Relaxed structures from a DFT study of the reaction N-Hf(NEtMe)3* + N2H4 → N-Hf(NEtMe)2(NHNH2)* + HNEtMe (co-reactant's ligand exchange; following N-H* + Hf(NEtMe)4 → N-Hf(NEtMe)3* + HNEtMe; the grafted Hf is bonded to one NH and one NH2 of the surface) on β-Si3N4(0001) with 6.0 NH2 and 6.0 NH per nm²

They can include metastable forms and reference structures, such as a clean host or a free molecule. Learned potentials proposed many of the starting structures, and made any amorphous part.

A slab (C9H72HfN74Si45), relaxed in r2SCAN+rVV10 with the first 60 atoms held:
201
Lattice="13.1581 0 0 -6.5791 11.3953 0 0 0 27.5" pbc="T T F"
H 10.907 0.976 6
H 6.859 1.361 6
H 1.971 1.461 6
H 4.328 4.775 6
H 0.28 5.159 6
H 8.55 5.26 6
H -2.251 8.573 6
H 6.859 8.958 6
H 1.971 9.058 6
H 4.546 1.866 6.36
H -0.657 2.727 6.36
H 9.269 3.005 6.359
H -2.033 5.664 6.36
H 5.922 6.525 6.36
H 2.689 6.803 6.359
H 4.546 9.463 6.36
H -0.657 10.323 6.36
H -3.89 10.602 6.359
N 8.772 0 7.197
Si 10.487 0.212 7.197
Si 7.731 1.379 7.197
Si 1.52 2.207 7.197
N -0.203 2.392 7.197
N 4.609 2.426 7.197
N 8.752 2.779 7.197
N 2.193 3.798 7.197
Si 3.908 4.011 7.197
Si 1.152 5.177 7.197
Si 8.099 6.006 7.197
N -1.97 6.225 7.197
N 6.376 6.191 7.197
N 2.173 6.577 7.197
N -4.386 7.597 7.197
Si -2.672 7.809 7.197
Si 7.731 8.975 7.197
Si 1.52 9.804 7.197
N -0.203 9.989 7.197
N 4.609 10.023 7.197
N -4.406 10.375 7.197
N 4.386 0 8.649
N 10.985 1.02 8.649
N 1.97 1.372 8.649
N 6.783 1.406 8.649
Si 5.059 1.591 8.649
Si -1.152 2.42 8.649
Si 9.251 3.586 8.649
N -2.193 3.799 8.649
N 4.406 4.818 8.649
N 0.203 5.205 8.649
N 8.549 5.171 8.649
Si -1.52 5.389 8.649
Si 5.427 6.218 8.649
Si 2.672 7.384 8.649
N 4.386 7.597 8.649
N -2.173 8.617 8.649
N 1.97 8.969 8.649
N 6.782 9.003 8.649
Si 5.059 9.188 8.649
Si -1.152 10.017 8.649
Si -3.908 11.183 8.649
Si 10.49 0.2 10.097
Si 7.739 1.386 10.099
Si 1.507 2.206 10.103
N -0.217 2.393 10.094
N 4.615 2.412 10.095
N 8.759 2.79 10.092
N 2.194 3.798 10.132
Si 3.914 3.997 10.101
Si 1.16 5.189 10.099
Si 8.086 6.007 10.102
N -1.965 6.21 10.093
N 6.359 6.192 10.097
N 2.184 6.591 10.095
N -4.387 7.598 10.132
Si -2.664 7.798 10.103
Si 7.738 8.987 10.099
Si 1.506 9.799 10.114
N -0.219 9.984 10.097
N 4.617 10.008 10.096
N -4.399 10.387 10.094
N 2.193 11.391 10.125
N 10.988 1.006 11.544
N 6.793 1.415 11.545
N 0.213 5.214 11.547
N 1.954 1.37 11.556
Si 5.08 1.581 11.554
Si -1.165 2.407 11.553
Si 9.24 3.598 11.555
N 10.961 3.795 11.648
N 4.41 4.801 11.559
N 8.529 5.174 11.555
Si -1.508 5.381 11.553
Si 5.415 6.208 11.557
Si 2.661 7.405 11.558
N -2.168 8.597 11.558
N 1.946 8.972 11.577
N 6.792 9.014 11.555
Si 5.071 9.191 11.561
Si -1.155 10 11.564
Si -3.906 11.195 11.554
N -2.19 11.391 11.649
N 4.384 7.6 11.669
N -0.158 2.409 12.935
N 4.576 2.448 12.939
N 8.727 2.735 12.934
N -2.017 6.245 12.934
N 6.423 6.215 12.942
N 2.186 6.497 12.932
N 4.566 10.068 12.948
N -4.396 10.313 12.937
Si 10.457 0.248 13.007
Si 7.713 1.359 13.015
Si 1.535 2.196 13.02
Si 3.895 4.008 13.01
Si 1.137 5.142 13.008
Si 8.12 5.997 13.023
Si -2.676 7.817 13.02
Si 7.738 8.948 13.001
N -0.161 10.007 12.952
Si 1.537 9.797 13.076
N 8.765 0.002 13.155
N 2.193 3.786 13.179
N 8.775 7.587 13.182
H 4.191 1.814 13.637
H 9.482 2.687 13.619
H -0.5 3.083 13.619
H -2.419 5.609 13.622
H 2.978 6.378 13.561
H 6.089 6.889 13.626
H 4.079 9.443 13.592
H -3.631 10.256 13.61
H -0.51 10.683 13.632
H 1.929 7.978 14.316
N 10.854 1.188 14.397
N 6.744 1.25 14.426
N 2.096 1.368 14.431
N 4.344 4.904 14.438
N 0.128 5.068 14.401
N 8.674 5.175 14.435
N -2.242 8.718 14.427
N 6.727 8.932 14.424
H 6.118 9.745 14.431
H 5.342 5.053 14.534
H -0.515 5.832 14.549
H -1.263 8.937 14.546
N 2.054 8.98 14.494
H 1.801 0.411 14.555
H 11.821 1.388 14.606
H 8.374 4.225 14.597
H 6.12 1.993 14.695
H 7.198 0.802 15.212
H 10.327 0.963 15.23
H 2.019 1.895 15.29
H 3.978 4.485 15.286
H 0.613 4.833 15.254
H 8.686 5.722 15.284
H 3.915 6.861 15.334
H 4.871 8.168 15.322
H -2.657 8.396 15.29
H 7.297 8.935 15.263
N 4.204 7.654 15.911
H 5.217 10.667 15.888
H 2.018 6.22 16.459
Hf 2.438 9.244 16.545
H -0.413 9.521 16.461
H -0.856 11.232 16.454
H 5.874 6.9 16.756
H -0.455 6.106 17.039
N 4.908 7.069 17.029
C -0.275 10.467 16.993
H -5.766 10.801 16.963
C 5.227 10.785 16.975
H 7.486 1.493 17.097
N 1.143 10.789 17.068
H 11.738 0.48 17.154
H 0.42 4.597 17.361
H 6.696 9.237 17.423
C 1.659 6.373 17.483
N 4.064 10.117 17.519
C 6.581 10.321 17.518
H 9.048 0.88 17.63
C 7.972 0.688 17.679
C 0.325 5.646 17.651
N 1.602 7.805 17.743
H 4.923 7.798 17.738
H -0.736 10.339 17.982
H 2.405 5.897 18.141
H 6.707 10.579 18.57
H -0.008 5.655 18.689
C 3.969 10.302 18.956
C 7.503 0.832 19.128
C 1.052 8.097 19.054
H 6.42 0.737 19.213
H 0.008 7.776 19.155
H 1.068 9.171 19.238
H 3.986 11.369 19.236
H 3.038 9.88 19.337
H 7.776 1.817 19.513
H 4.785 9.813 19.506
H 7.963 0.079 19.77
H 1.625 7.603 19.855

A slab (C9H72HfN74Si45), relaxed in r2SCAN+rVV10 with the first 60 atoms held:
201
Lattice="13.1581 0 0 -6.5791 11.3953 0 0 0 27.5" pbc="T T F"
H 10.907 0.976 6
H 6.859 1.361 6
H 1.971 1.461 6
H 4.328 4.775 6
H 0.28 5.159 6
H 8.55 5.26 6
H -2.251 8.573 6
H 6.859 8.958 6
H 1.971 9.058 6
H 4.546 1.866 6.36
H -0.657 2.727 6.36
H 9.269 3.005 6.359
H -2.033 5.664 6.36
H 5.922 6.525 6.36
H 2.689 6.803 6.359
H 4.546 9.463 6.36
H -0.657 10.323 6.36
H -3.89 10.602 6.359
N 8.772 0 7.197
Si 10.487 0.212 7.197
Si 7.731 1.379 7.197
Si 1.52 2.207 7.197
N -0.203 2.392 7.197
N 4.609 2.426 7.197
N 8.752 2.779 7.197
N 2.193 3.798 7.197
Si 3.908 4.011 7.197
Si 1.152 5.177 7.197
Si 8.099 6.006 7.197
N -1.97 6.225 7.197
N 6.376 6.191 7.197
N 2.173 6.577 7.197
N -4.386 7.597 7.197
Si -2.672 7.809 7.197
Si 7.731 8.975 7.197
Si 1.52 9.804 7.197
N -0.203 9.989 7.197
N 4.609 10.023 7.197
N -4.406 10.375 7.197
N 4.386 0 8.649
N 10.985 1.02 8.649
N 1.97 1.372 8.649
N 6.783 1.406 8.649
Si 5.059 1.591 8.649
Si -1.152 2.42 8.649
Si 9.251 3.586 8.649
N -2.193 3.799 8.649
N 4.406 4.818 8.649
N 0.203 5.205 8.649
N 8.549 5.171 8.649
Si -1.52 5.389 8.649
Si 5.427 6.218 8.649
Si 2.672 7.384 8.649
N 4.386 7.597 8.649
N -2.173 8.617 8.649
N 1.97 8.969 8.649
N 6.782 9.003 8.649
Si 5.059 9.188 8.649
Si -1.152 10.017 8.649
Si -3.908 11.183 8.649
Si 10.49 0.2 10.099
Si 7.739 1.386 10.099
Si 1.507 2.206 10.102
N -0.217 2.392 10.094
N 4.614 2.413 10.095
N 8.761 2.789 10.091
N 2.193 3.798 10.132
Si 3.913 3.998 10.1
Si 1.161 5.19 10.099
Si 8.086 6.006 10.102
N -1.963 6.21 10.095
N 6.359 6.192 10.097
N 2.183 6.592 10.097
N -4.386 7.597 10.13
Si -2.664 7.797 10.102
Si 7.738 8.986 10.098
Si 1.506 9.8 10.114
N -0.219 9.985 10.096
N 4.617 10.009 10.096
N -4.399 10.387 10.093
N 2.193 11.391 10.125
N 10.988 1.006 11.547
N 6.793 1.418 11.544
N 0.215 5.216 11.55
N 1.954 1.371 11.555
Si 5.079 1.583 11.554
Si -1.164 2.407 11.554
Si 9.242 3.597 11.555
N 10.963 3.795 11.649
N 4.408 4.805 11.557
N 8.53 5.172 11.553
Si -1.506 5.38 11.554
Si 5.415 6.211 11.557
Si 2.66 7.406 11.561
N -2.167 8.596 11.557
N 1.943 8.973 11.579
N 6.792 9.011 11.552
Si 5.072 9.192 11.561
Si -1.158 10.002 11.561
Si -3.908 11.194 11.555
N -2.192 11.392 11.648
N 4.383 7.601 11.669
N -0.156 2.41 12.935
N 4.573 2.452 12.938
N 8.729 2.736 12.936
N -2.01 6.244 12.939
N 6.42 6.21 12.942
N 2.182 6.504 12.942
N -0.165 10.013 12.949
N 4.566 10.069 12.947
N -4.4 10.311 12.935
Si 10.458 0.25 13.012
Si 7.711 1.363 13.015
Si 1.537 2.196 13.02
Si 3.895 4.012 13.007
Si 1.138 5.144 13.01
Si 8.119 5.992 13.021
Si -2.677 7.814 13.017
Si 7.739 8.941 12.998
Si 1.531 9.805 13.072
N 8.764 0.006 13.155
N 2.194 3.788 13.181
N 8.777 7.581 13.173
H 4.183 1.817 13.632
H 9.483 2.685 13.622
H -0.499 3.083 13.619
H -2.419 5.611 13.625
H 2.973 6.389 13.573
H 6.095 6.897 13.621
H 4.095 9.442 13.599
H -3.637 10.254 13.61
H -0.51 10.697 13.623
N 10.861 1.182 14.406
N 6.737 1.25 14.419
N 2.099 1.367 14.429
N 4.347 4.906 14.446
N 0.134 5.052 14.408
N 8.669 5.173 14.437
H 1.926 8.005 14.357
N -2.249 8.722 14.419
N 6.72 8.897 14.406
H 6.119 9.711 14.442
H 5.348 5.058 14.517
H -1.273 8.958 14.531
N 2.035 9.011 14.507
H 1.799 0.411 14.554
H 11.833 1.381 14.59
H 8.374 4.22 14.589
H -0.512 5.808 14.584
H 6.103 1.986 14.681
H 7.172 0.784 15.208
H 0.627 4.788 15.249
H 10.368 0.925 15.253
H 2.015 1.893 15.288
H 4.008 4.427 15.274
H 8.644 5.719 15.286
H -2.66 8.405 15.286
H 7.251 8.823 15.267
H 3.808 7.015 15.421
H 4.906 8.199 15.442
H 5.285 10.646 15.764
N 4.161 7.778 16.005
H 1.661 6.51 16.339
H -0.419 9.477 16.36
H -1.033 11.13 16.353
Hf 2.399 9.435 16.533
H -0.716 7.112 16.72
C -0.394 10.424 16.907
C 5.312 10.639 16.852
H 5.134 6.289 16.963
N 0.98 10.891 17.019
H 7.124 1.563 17.063
H -0.456 5.405 17.107
H 12.312 0.215 17.157
N 4.813 7.231 17.172
H 6.012 9.855 17.176
C -0.205 6.426 17.401
C 1.306 6.66 17.368
N 3.98 10.456 17.38
C 7.652 0.796 17.658
H 8.704 1.091 17.668
N 1.717 7.979 17.819
H 4.084 7.16 17.877
H -0.867 10.236 17.881
H 1.793 5.881 17.983
H -0.605 6.58 18.403
C 3.912 10.824 18.787
H 10.836 0.47 18.913
H 6.001 0.738 19.086
C 7.085 0.865 19.078
H 2.864 10.82 19.099
C 1.382 8.21 19.211
H 0.303 8.314 19.388
H 7.305 1.838 19.523
H 5.775 9.935 19.485
H 4.367 8.888 19.646
H 1.854 9.123 19.573
H 7.514 0.092 19.719
C 4.711 9.921 19.724
H 1.738 7.383 19.846
H 4.596 10.25 20.759

A slab (C9H72HfN74Si45), relaxed in r2SCAN+rVV10 with the first 60 atoms held:
201
Lattice="13.1581 0 0 -6.5791 11.3953 0 0 0 27.5" pbc="T T F"
H 10.907 0.976 6
H 6.859 1.361 6
H 1.971 1.461 6
H 4.328 4.775 6
H 0.28 5.159 6
H 8.55 5.26 6
H -2.251 8.573 6
H 6.859 8.958 6
H 1.971 9.058 6
H 4.546 1.866 6.36
H -0.657 2.727 6.36
H 9.268 3.005 6.359
H -2.033 5.664 6.36
H 5.922 6.525 6.36
H 2.69 6.803 6.359
H 4.546 9.463 6.36
H -0.657 10.323 6.36
H -3.89 10.602 6.359
N 8.772 0 7.197
Si 10.487 0.212 7.197
Si 7.731 1.378 7.197
Si 1.52 2.207 7.197
N -0.203 2.392 7.197
N 4.609 2.426 7.197
N 8.752 2.779 7.197
N 2.193 3.798 7.197
Si 3.908 4.011 7.197
Si 1.152 5.177 7.197
Si 8.099 6.006 7.197
N -1.97 6.225 7.197
N 6.376 6.19 7.197
N 2.173 6.577 7.197
N -4.386 7.597 7.197
Si -2.672 7.809 7.197
Si 7.731 8.975 7.197
Si 1.52 9.804 7.197
N -0.203 9.989 7.197
N 4.609 10.023 7.197
N -4.406 10.375 7.197
N 4.386 0 8.649
N 10.985 1.02 8.649
N 1.97 1.372 8.649
N 6.782 1.406 8.649
Si 5.059 1.591 8.649
Si -1.152 2.42 8.649
Si 9.251 3.586 8.649
N -2.193 3.798 8.649
N 4.406 4.818 8.649
N 0.203 5.205 8.649
N 8.549 5.171 8.649
Si -1.52 5.39 8.649
Si 5.427 6.218 8.649
Si 2.672 7.384 8.649
N 4.386 7.597 8.649
N -2.173 8.617 8.649
N 1.97 8.969 8.649
N 6.782 9.003 8.649
Si 5.059 9.188 8.649
Si -1.152 10.017 8.649
Si -3.908 11.183 8.649
N 8.769 0 10.119
Si 10.487 0.201 10.103
Si 7.737 1.39 10.099
Si 1.503 2.205 10.107
N -0.224 2.386 10.105
N 4.607 2.41 10.091
N 8.764 2.791 10.098
N 2.188 3.797 10.131
Si 3.909 3.996 10.1
Si 1.159 5.19 10.102
Si 8.087 6.008 10.1
N -1.961 6.211 10.096
N 6.361 6.182 10.094
N 2.181 6.589 10.093
N -4.384 7.597 10.125
Si -2.663 7.798 10.103
Si 7.744 8.988 10.099
Si 1.503 9.804 10.103
N -0.221 9.989 10.098
N 4.62 10.014 10.09
N -4.398 10.393 10.097
N 6.789 1.435 11.543
Si 5.086 9.172 11.535
N 10.973 1 11.573
N 1.945 1.381 11.568
Si 5.071 1.587 11.552
Si -1.17 2.396 11.567
Si 9.251 3.605 11.555
N 4.403 4.794 11.556
N 0.216 5.223 11.561
N 8.54 5.181 11.556
Si -1.504 5.386 11.556
Si 5.412 6.196 11.551
Si 2.671 7.407 11.55
N 4.391 7.591 11.634
N -2.17 8.599 11.558
N 1.951 8.972 11.552
N 6.802 9.01 11.55
Si -1.16 10.002 11.565
Si -3.914 11.203 11.563
N -2.188 3.798 11.656
N -2.193 11.393 11.653
N 4.549 2.45 12.93
N 8.748 2.74 12.938
N 6.416 6.21 12.934
N -2.024 6.251 12.937
N 2.198 6.526 12.935
N 4.578 10.028 12.913
N -4.414 10.329 12.943
Si 10.448 0.174 13.011
Si 7.705 1.381 13.011
Si 1.521 2.203 13.04
N -0.18 2.373 12.962
Si 3.884 4.017 13.018
Si 1.152 5.177 13.016
Si 8.11 6.014 13.011
Si -2.684 7.829 13.023
Si 7.719 8.965 13.021
Si 1.541 9.799 13.034
N -0.16 9.988 12.953
N 8.742 0.016 13.113
N 2.173 3.798 13.193
N -4.388 7.599 13.179
H 4.167 1.811 13.625
H -2.441 5.624 13.621
H 2.968 6.451 13.6
H 6.083 6.898 13.609
H 4.173 9.387 13.593
H -3.664 10.29 13.633
H -0.49 10.67 13.637
H -0.588 2.923 13.711
H 9.367 2.9 13.726
N 6.731 1.306 14.417
N 4.323 4.92 14.419
N -2.246 8.716 14.438
N 6.737 8.861 14.431
N 2.081 1.389 14.453
N 0.172 5.233 14.455
N 8.629 5.19 14.455
H -0.384 6.082 14.495
H 2.088 8.123 14.547
N 2.172 9.131 14.472
H 1.798 0.437 14.632
H 6.069 2.048 14.585
H 8.17 4.306 14.64
H 5.296 5.146 14.561
H -1.271 8.934 14.584
N 10.854 0.638 14.655
H 6.026 9.537 14.664
H 11.847 0.501 14.831
H 10.664 1.61 14.919
H -1.568 4.273 15.019
H 7.266 1.058 15.251
H 2.163 1.937 15.295
H 3.871 4.654 15.282
H 0.768 5.196 15.275
H 8.547 5.79 15.267
H -2.691 8.412 15.292
H 7.213 8.534 15.259
N -2.035 3.534 15.552
H 4.73 7.466 15.606
H 0.721 7.779 15.924
H 10.323 3.937 16.025
H -0.488 2.408 16.085
Hf 2.774 10.25 16.134
N -1.131 3.038 16.557
C 4.644 7.375 16.691
H 9.886 1.852 16.829
N 8.314 0.491 16.915
H 8.292 2.596 16.897
H -0.561 3.797 16.923
H 3.589 7.244 16.939
N 4.628 9.849 16.948
H -0.153 10.955 16.941
H 5.186 6.477 16.999
C 0.846 7.824 17.008
H 6.395 11.019 17.085
H 6.309 8.635 17.198
H 11.469 0.528 17.296
H 6.395 1.281 17.335
C 8.905 1.761 17.295
H 1.287 6.854 17.321
H -1.169 7.093 17.302
N 1.759 8.901 17.321
C 5.22 8.598 17.38
H -1.033 8.859 17.352
C 6.969 0.348 17.461
C 5.372 10.965 17.5
C -0.544 7.926 17.641
H 6.963 0.105 18.531
H 5.12 8.49 18.474
H 5.477 10.884 18.593
H -0.507 7.886 18.73
C 2.068 8.945 18.739
C 9.083 1.962 18.798
H 2.835 9.697 18.941
H 9.609 2.899 18.995
H 2.453 7.975 19.097
H 9.675 1.146 19.22
H 8.127 1.996 19.323
H 1.198 9.197 19.36

A slab (C9H68HfN72Si45), relaxed in r2SCAN+rVV10 with the first 60 atoms held:
195
Lattice="13.1581 0 0 -6.5791 11.3953 0 0 0 27.5" pbc="T T F"
H 10.907 0.976 6
H 6.859 1.361 6
H 1.971 1.461 6
H 4.328 4.775 6
H 0.28 5.159 6
H 8.55 5.26 6
H -2.251 8.573 6
H 6.859 8.958 6
H 1.971 9.058 6
H 4.546 1.866 6.36
H -0.657 2.727 6.36
H 9.268 3.005 6.359
H -2.033 5.664 6.36
H 5.922 6.525 6.36
H 2.69 6.803 6.359
H 4.546 9.463 6.36
H -0.657 10.323 6.36
H -3.89 10.602 6.359
N 8.772 0 7.197
Si 10.487 0.212 7.197
Si 7.731 1.378 7.197
Si 1.52 2.207 7.197
N -0.203 2.392 7.197
N 4.609 2.426 7.197
N 8.752 2.779 7.197
N 2.193 3.798 7.197
Si 3.908 4.011 7.197
Si 1.152 5.177 7.197
Si 8.099 6.006 7.197
N -1.97 6.225 7.197
N 6.376 6.19 7.197
N 2.173 6.577 7.197
N -4.386 7.597 7.197
Si -2.672 7.809 7.197
Si 7.731 8.975 7.197
Si 1.52 9.804 7.197
N -0.203 9.989 7.197
N 4.609 10.023 7.197
N -4.406 10.375 7.197
N 4.386 0 8.649
N 10.985 1.02 8.649
N 1.97 1.372 8.649
N 6.782 1.406 8.649
Si 5.059 1.591 8.649
Si -1.152 2.42 8.649
Si 9.251 3.586 8.649
N -2.193 3.798 8.649
N 4.406 4.818 8.649
N 0.203 5.205 8.649
N 8.549 5.171 8.649
Si -1.52 5.39 8.649
Si 5.427 6.218 8.649
Si 2.672 7.384 8.649
N 4.386 7.597 8.649
N -2.173 8.617 8.649
N 1.97 8.969 8.649
N 6.782 9.003 8.649
Si 5.059 9.188 8.649
Si -1.152 10.017 8.649
Si -3.908 11.183 8.649
N 8.773 -0.001 10.137
Si 10.493 0.2 10.103
Si 7.739 1.39 10.1
Si 1.505 2.209 10.101
N -0.221 2.393 10.095
N 4.614 2.412 10.091
N 8.761 2.792 10.096
N 2.191 3.8 10.131
Si 3.912 3.998 10.099
Si 1.158 5.192 10.104
Si 8.085 6.006 10.102
N -1.964 6.21 10.095
N 6.36 6.19 10.095
N 2.18 6.595 10.1
N -4.387 7.597 10.131
Si -2.665 7.797 10.101
Si 7.738 8.987 10.101
Si 1.508 9.802 10.11
N -0.217 9.985 10.093
N 4.616 10.009 10.095
N -4.4 10.389 10.094
N 6.795 1.421 11.547
Si 5.074 1.581 11.548
N 10.989 1.003 11.559
N 1.951 1.376 11.554
Si -1.166 2.411 11.555
Si 9.24 3.6 11.561
N 4.41 4.8 11.552
N 0.213 5.226 11.558
N 8.529 5.175 11.557
Si -1.508 5.387 11.559
Si 5.416 6.203 11.556
Si 2.665 7.405 11.564
N -2.168 8.598 11.555
N 1.956 8.979 11.573
N 6.793 9.016 11.554
Si 5.073 9.18 11.554
Si -1.159 10.001 11.554
Si -3.911 11.199 11.553
N -2.192 11.39 11.642
N 10.96 3.799 11.654
N 4.386 7.593 11.654
N -0.155 2.432 12.931
N 4.54 2.443 12.919
N 8.739 2.726 12.948
N 6.421 6.216 12.94
N -2.021 6.254 12.941
N -0.154 10.017 12.933
N 4.555 10.045 12.931
N -4.406 10.326 12.936
Si 10.482 0.228 13.024
Si 7.706 1.359 13.021
Si 1.536 2.212 13.015
Si 3.892 4.017 13.008
Si 1.14 5.165 13.022
Si 8.117 6.01 13.019
N 2.178 6.528 12.955
Si -2.685 7.828 13.019
Si 7.722 8.965 13.015
Si 1.54 9.807 13.054
N 8.776 0.014 13.218
N 2.188 3.803 13.179
N 8.769 7.6 13.183
H 4.12 1.811 13.599
H 9.5 2.681 13.624
H -0.493 3.11 13.613
H -2.436 5.621 13.624
H 2.957 6.435 13.609
H 6.084 6.896 13.619
H 4.188 9.417 13.642
H -3.649 10.276 13.617
H -0.498 10.71 13.599
N 10.99 1.112 14.418
N 6.646 1.246 14.368
N 2.092 1.381 14.426
N 4.341 4.905 14.413
N 0.134 5.085 14.426
N 8.68 5.179 14.427
N -2.247 8.743 14.417
N 6.728 8.894 14.426
H 11.979 1.318 14.463
H 5.957 1.97 14.503
H 1.893 8.045 14.486
H -1.271 8.974 14.535
N 2.01 9.058 14.528
H 1.785 0.428 14.557
H 8.358 4.231 14.562
H 5.318 5.115 14.551
H -0.529 5.835 14.558
H 6.077 9.646 14.607
H 7.019 0.899 15.24
H 10.662 0.76 15.307
H 2.021 1.915 15.281
H 3.894 4.614 15.27
H 0.639 4.894 15.281
H 8.618 5.717 15.281
H -2.664 8.432 15.283
H 7.231 8.639 15.264
H 4.479 7.498 15.451
H 8.867 1.794 15.735
H 0.096 7.79 15.977
Hf 2.275 9.827 16.425
C 4.441 7.284 16.521
H 5.055 6.401 16.704
C 8.677 1.712 16.805
H 6.622 2.441 16.811
H 7.857 3.705 16.802
H 3.409 7.038 16.789
H 6.011 8.644 17.046
N 8.379 0.323 17.135
C 0.189 7.638 17.056
N 4.191 9.675 17.147
C 7.602 2.722 17.203
H 0.405 6.565 17.2
H 9.615 2.015 17.307
H -1.937 7.327 17.319
C 4.961 8.457 17.324
H 5.868 10.955 17.316
N 1.313 8.422 17.547
H -1.415 9.011 17.54
H 10.89 0.309 17.716
C -1.146 7.967 17.72
C 4.886 10.78 17.784
H 7.518 2.822 18.285
H 4.988 8.193 18.397
C 8.061 0.213 18.561
H 7.079 0.634 18.807
H -1.112 7.806 18.799
C 1.706 8.05 18.891
H 1.46 10.566 18.884
H 5.072 10.58 18.851
H 1.865 6.963 18.969
H 8.813 0.734 19.173
H 2.645 8.539 19.163
H 0.96 8.323 19.651

A slab (C6H63HfN73Si45), relaxed in r2SCAN+rVV10 with the first 60 atoms held:
188
Lattice="13.1581 0 0 -6.5791 11.3953 0 0 0 27.5" pbc="T T F"
H 10.907 0.976 6
H 6.859 1.361 6
H 1.971 1.461 6
H 4.328 4.775 6
H 0.28 5.159 6
H 8.55 5.26 6
H -2.251 8.573 6
H 6.859 8.958 6
H 1.971 9.058 6
H 4.546 1.866 6.36
H -0.657 2.727 6.36
H 9.269 3.005 6.359
H -2.033 5.664 6.36
H 5.922 6.525 6.36
H 2.689 6.803 6.359
H 4.546 9.463 6.36
H -0.657 10.323 6.36
H -3.89 10.602 6.359
N 8.772 0 7.197
Si 10.487 0.212 7.197
Si 7.731 1.379 7.197
Si 1.52 2.207 7.197
N -0.203 2.392 7.197
N 4.609 2.426 7.197
N 8.752 2.779 7.197
N 2.193 3.798 7.197
Si 3.908 4.011 7.197
Si 1.152 5.177 7.197
Si 8.099 6.006 7.197
N -1.97 6.225 7.197
N 6.376 6.191 7.197
N 2.173 6.577 7.197
N -4.386 7.597 7.197
Si -2.672 7.809 7.197
Si 7.731 8.975 7.197
Si 1.52 9.804 7.197
N -0.203 9.989 7.197
N 4.609 10.023 7.197
N -4.406 10.375 7.197
N 4.386 0 8.649
N 10.985 1.02 8.649
N 1.97 1.372 8.649
N 6.783 1.406 8.649
Si 5.059 1.591 8.649
Si -1.152 2.42 8.649
Si 9.251 3.586 8.649
N -2.193 3.799 8.649
N 4.406 4.818 8.649
N 0.203 5.205 8.649
N 8.549 5.171 8.649
Si -1.52 5.389 8.649
Si 5.427 6.218 8.649
Si 2.672 7.384 8.649
N 4.386 7.597 8.649
N -2.173 8.617 8.649
N 1.97 8.969 8.649
N 6.782 9.003 8.649
Si 5.059 9.188 8.649
Si -1.152 10.017 8.649
Si -3.908 11.183 8.649
N 8.77 0 10.132
Si 10.488 0.201 10.096
Si 7.736 1.389 10.102
Si 1.505 2.207 10.104
N -0.222 2.391 10.099
N 4.614 2.411 10.093
N 8.76 2.792 10.098
N 2.19 3.798 10.129
Si 3.911 3.997 10.1
Si 1.158 5.19 10.104
Si 8.085 6.009 10.098
N -1.961 6.211 10.095
N 6.359 6.187 10.095
N 2.178 6.594 10.098
N -4.384 7.597 10.124
Si -2.664 7.798 10.101
Si 7.743 8.987 10.098
Si 1.505 9.802 10.107
N -0.219 9.987 10.097
N 4.618 10.013 10.088
N -4.397 10.391 10.095
N 6.798 9.009 11.546
Si 5.082 9.172 11.534
N 10.978 1.011 11.552
N 1.945 1.377 11.56
N 6.791 1.417 11.551
Si 5.07 1.584 11.555
Si -1.165 2.41 11.562
Si 9.246 3.607 11.555
N 4.403 4.798 11.555
N 0.214 5.215 11.558
N 8.538 5.182 11.552
Si -1.504 5.389 11.558
Si 5.41 6.2 11.554
Si 2.66 7.405 11.564
N 4.384 7.592 11.647
N -2.17 8.599 11.555
N 1.958 8.982 11.562
Si -1.158 10 11.564
Si -3.913 11.2 11.559
N -2.194 3.801 11.656
N -2.192 11.39 11.654
N 4.543 2.449 12.929
N 8.731 2.736 12.933
N 6.418 6.21 12.934
N -2.016 6.257 12.938
N 2.158 6.537 12.949
N 4.584 10.046 12.907
N -4.417 10.329 12.94
Si 10.468 0.201 12.986
Si 7.7 1.373 13.026
Si 1.522 2.203 13.028
N -0.181 2.387 12.959
Si 3.88 4.021 13.016
Si 1.135 5.168 13.028
Si 8.114 6.021 13.006
Si -2.683 7.829 13.02
Si 7.715 8.966 13.017
N -0.153 9.989 12.95
Si 1.544 9.789 13.054
N 8.764 0.017 13.186
N 2.175 3.797 13.181
N -4.388 7.604 13.171
H 4.121 1.815 13.608
H -2.396 5.623 13.638
H 2.9 6.507 13.646
H 6.084 6.895 13.612
H 4.195 9.401 13.591
H -3.665 10.285 13.627
H -0.5 10.654 13.642
H 9.323 2.898 13.74
H -0.521 3.047 13.658
N 6.698 1.298 14.416
N 2.093 1.38 14.436
N 4.322 4.919 14.419
N 0.133 5.09 14.438
N 8.652 5.191 14.432
N -2.255 8.728 14.431
N 6.734 8.857 14.428
H 5.977 1.993 14.533
N 2.152 9.166 14.518
H 1.788 0.428 14.583
N 10.915 0.736 14.59
H 8.2 4.305 14.603
H 5.295 5.144 14.563
H -0.495 5.866 14.594
H -1.275 8.902 14.598
H 11.919 0.802 14.726
H 1.946 8.2 14.739
H 6.046 9.552 14.683
H 10.475 1.593 14.95
H 7.223 8.524 15.246
H 7.18 1.055 15.28
H 2.048 1.919 15.289
H 3.865 4.648 15.277
H 0.643 4.87 15.283
H 8.618 5.769 15.262
H -2.724 8.434 15.276
H 4.465 7.489 15.587
H 8.301 2.841 15.946
Hf 2.936 10.521 15.938
N 9.161 2.344 16.172
H 0.056 9.897 16.243
H 0.497 7.476 16.467
N 8.845 1.016 16.612
C 4.336 7.496 16.672
N 4.71 9.946 16.81
H 9.615 2.865 16.919
H 3.269 7.576 16.894
H 6.622 10.86 16.953
H 11.821 0.573 17.086
H 4.697 6.54 17.06
H 6.186 8.493 17.12
H -1.088 7.861 17.154
C 0.348 9.498 17.221
C -0.011 8.013 17.272
C 5.106 8.641 17.301
C 5.594 10.966 17.341
H 8.248 1.041 17.433
N 1.763 9.757 17.44
H -0.255 10.045 17.966
H 0.286 7.565 18.222
H 4.994 8.602 18.399
H 5.659 10.913 18.439
C 2.119 9.692 18.839
H 3.174 9.941 18.971
H 1.957 8.696 19.278
H 1.531 10.404 19.443
